Relaxed surfaces of Te9Tl2Ga4 (P4/m)

Miller indices refer to the conventional cell with roughly a = 8.4 Å, c = 6.9 Å. A slab's termination, or an adsorbate's site, needn't be the most stable one. Unless it was free, the lattice is the bulk crystal's, which may come from another functional.

A (110) slab (16 Ga, 36 Te and 8 Tl atoms), relaxed in r2SCAN with the first 14 atoms held:
60
Lattice="11.8942 0 0 0 13.8082 0 0 0 26.2942" pbc="T T F"
Te 9.024 0 12.163
Te 2.955 3.452 12.21
Te 9.024 6.904 12.163
Te 2.955 10.356 12.21
Te 0 0 13.147
Tl 5.947 1.767 13.147
Tl 5.947 5.137 13.147
Te 0 6.904 13.147
Tl 5.947 8.672 13.147
Tl 5.947 12.041 13.147
Te 2.87 0 14.131
Te 8.939 3.452 14.084
Te 2.87 6.904 14.131
Te 8.939 10.356 14.084
Tl 0.008 1.973 7.606
Tl 0.008 11.835 7.606
Te 6.05 6.904 7.684
Te 3.016 3.417 8.132
Te 3.016 10.391 8.132
Te 8.972 0 8.162
Te 8.742 6.904 8.225
Te 5.071 0 10.092
Ga 8.98 1.742 10.124
Te 6.919 3.395 10.115
Ga 2.822 5.022 10.144
Ga 2.822 8.786 10.144
Te 6.919 10.413 10.115
Ga 8.98 12.066 10.124
Te 1.06 0 10.244
Ga 3.136 1.763 10.191
Ga 8.915 5.045 10.235
Te 4.861 6.904 10.164
Ga 8.915 8.764 10.235
Ga 3.136 12.045 10.191
Te 10.977 3.459 10.284
Te 0.931 6.904 10.273
Te 10.977 10.35 10.284
Te 10.963 0 16.021
Te 0.917 3.446 16.01
Te 0.917 10.363 16.01
Te 7.033 0 16.131
Ga 2.979 1.86 16.059
Ga 8.758 5.141 16.103
Te 10.835 6.904 16.051
Ga 8.758 8.668 16.103
Ga 2.979 11.949 16.059
Ga 9.073 1.882 16.15
Te 4.976 3.509 16.18
Ga 2.914 5.162 16.17
Te 6.823 6.904 16.202
Ga 2.914 8.646 16.17
Te 4.976 10.299 16.18
Ga 9.073 11.927 16.15
Te 3.152 0 18.069
Te 2.922 6.904 18.132
Te 8.878 3.487 18.162
Te 8.878 10.321 18.162
Te 5.844 0 18.61
Tl 11.887 4.931 18.688
Tl 11.887 8.878 18.688

A (110) slab (8 Ga, 18 Te and 4 Tl atoms), relaxed in r2SCAN with the first 7 atoms held:
30
Lattice="6.9041 0 0 0 11.8942 0 0 0 25.357" pbc="T T F"
Te 3.452 2.955 12.21
Te 0 9.024 12.163
Te 0 0 13.147
Tl 1.767 5.947 13.147
Tl 5.137 5.947 13.147
Te 0 2.87 14.131
Te 3.452 8.939 14.084
Te 0 3.695 7.002
Tl 1.698 0.299 7.45
Tl 5.206 0.299 7.45
Te 3.452 3.049 8.093
Te 0 8.953 8.139
Te 0 4.844 9.474
Ga 1.814 2.941 10.132
Ga 5.09 2.941 10.132
Ga 1.75 8.993 10.085
Ga 5.154 8.993 10.085
Te 0 0.951 10.207
Te 3.452 6.967 10.182
Te 3.452 11.009 10.18
Te 3.452 0.793 15.863
Te 0 11.215 15.889
Ga 1.716 9.223 16.019
Ga 5.189 9.223 16.019
Te 3.452 4.799 16.156
Ga 1.666 2.88 16.264
Ga 5.238 2.88 16.264
Te 0 7.345 16.648
Te 3.452 10.562 17.741
Te 0 2.859 18.214

A (100) slab (8 Ga, 18 Te and 4 Tl atoms), relaxed in r2SCAN with the first 14 atoms held:
30
Lattice="6.9041 0 0 0 8.4105 0 0 0 29.9225" pbc="T T F"
Te 3.452 6.984 11.379
Ga 1.804 0 12.832
Ga 5.1 0 12.832
Tl 1.767 4.205 12.832
Tl 5.137 4.205 12.832
Te 3.452 1.427 14.285
Te 0 7.076 14.312
Te 3.452 5.658 15.61
Te 0 2.725 15.703
Te 0 0 17.037
Ga 1.804 4.205 17.037
Ga 5.1 4.205 17.037
Te 0 5.685 18.371
Te 3.452 2.752 18.464
Te 3.452 5.621 7.187
Te 0 2.772 7.406
Ga 1.827 4.295 8.685
Ga 5.077 4.295 8.685
Te 0 0.29 8.844
Te 3.452 2.787 10.113
Te 0 5.683 10.092
Te 0 1.392 11.366
Te 0 1.325 19.755
Te 3.452 6.983 19.831
Tl 1.737 4.289 21.088
Tl 5.167 4.289 21.088
Ga 1.761 8.377 21.313
Ga 5.143 8.377 21.313
Te 3.452 1.459 22.67
Te 0 7.065 22.749

A (111) slab (12 Ga, 27 Te and 6 Tl atoms), relaxed in r2SCAN with the first 17 atoms held:
45
Lattice="10.8813 0 0 4.3806 9.9606 0 0 0 27.7612" pbc="T T F"
Te 7.532 6.09 11.549
Te 5.47 9.497 11.706
Te 3.208 5.622 12.338
Tl 10.873 7.096 12.727
Ga 8.606 2.066 12.805
Ga 5.356 7.046 12.805
Te 10.895 3.436 13.135
Te 2.12 1.384 13.881
Te 6.437 3.082 13.866
Te 13.065 9.646 13.895
Te 8.607 9.291 14.626
Ga 6.515 0.701 14.956
Tl 8.63 5.632 15.034
Ga 3.265 5.682 14.956
Te 5.413 7.106 15.423
Te 3.151 3.231 16.055
Te 11.97 6.638 16.212
Te 5.634 2.376 7.042
Te 7.601 8.63 7.91
Te 4.425 6.281 8.254
Tl 4.642 9.78 8.264
Ga 4.436 0.847 8.686
Te 6.299 4.234 9.009
Ga 2.386 5.076 9.117
Te 2.126 2.525 9.241
Te 10.855 5.878 9.409
Te 8.579 2.13 10.127
Ga 10.806 3.46 10.479
Ga 7.71 8.484 10.544
Tl 12.981 8.746 10.623
Te 5.329 0.164 11.028
Te 9.792 2.604 16.733
Tl 6.521 3.982 17.138
Ga 11.792 4.244 17.217
Ga 8.696 9.268 17.282
Te 6.542 0.637 17.634
Te 8.647 6.85 18.352
Te 2.114 0.243 18.52
Ga 6.234 7.652 18.645
Te 13.203 8.494 18.752
Ga 10.685 1.92 19.075
Tl 3.979 2.948 19.497
Te 4.195 6.446 19.508
Te 11.901 4.098 19.851
Te 9.488 0.392 20.719

A (121) slab (16 Ga, 36 Te and 8 Tl atoms), relaxed in r2SCAN with the first 21 atoms held:
60
Lattice="10.8813 0 0 -2.1201 13.5884 0 0 0 28.4679" pbc="T T F"
Te 5.412 0.008 11.948
Te 4.444 6.776 11.859
Tl 0.009 2.611 12.115
Ga 4.366 9.383 12.097
Ga 5.525 2.684 12.172
Ga 7.617 4.685 13.749
Tl 2.252 4.757 13.806
Ga 6.656 11.574 13.823
Te 7.73 7.361 13.973
Te 8.698 0.593 14.062
Te 2.274 1.169 14.634
Te 1.173 8.064 14.562
Te 4.367 10.39 14.589
Te 2.261 12.574 14.612
Te 5.468 3.496 14.662
Te 8.824 10.967 15.162
Te 9.792 4.199 15.25
Tl 4.389 6.803 15.418
Ga 8.747 13.575 15.4
Ga -0.975 6.875 15.475
Ga 1.116 8.876 17.052
Tl 1.705 9.49 7.423
Te 8.594 5.88 7.463
Te 6.474 1.84 7.814
Te 2.261 6.349 7.982
Te 1.092 13.189 8.028
Te 4.471 3.734 8.15
Ga 8.383 3.503 8.342
Te -1.359 9.385 8.53
Te -0.067 2.661 8.625
Ga -0.06 5.327 8.688
Tl 4.047 11.968 8.986
Ga -0.408 11.559 9.393
Ga 3.216 0.485 10.504
Ga 2.274 7.27 10.474
Te 3.339 3.184 10.63
Tl 8.722 0.412 10.672
Te 2.131 9.914 10.757
Te 7.66 3.826 11.226
Te -0.05 6.187 11.258
Te 8.795 8.358 11.271
Te 6.633 10.568 11.304
Te -0.954 12.817 11.546
Tl 6.662 8.975 17.088
Ga 2.184 2.028 17.189
Te 1.265 11.565 17.207
Te 2.195 4.679 17.286
Te 5.473 12.284 17.749
Te -0.1 0.934 17.865
Te -1.082 7.735 17.941
Ga 4.546 3.984 18.085
Te 8.423 3.226 18.264
Te 6.593 5.444 18.257
Te 3.268 8.28 18.468
Tl 8.838 11.349 18.595
Ga 3.458 10.869 18.736
Te 4.254 1.555 18.75
Ga 6.636 0.028 19.792
Te 7.784 2.116 20.719
Te 3.189 11.873 21.106
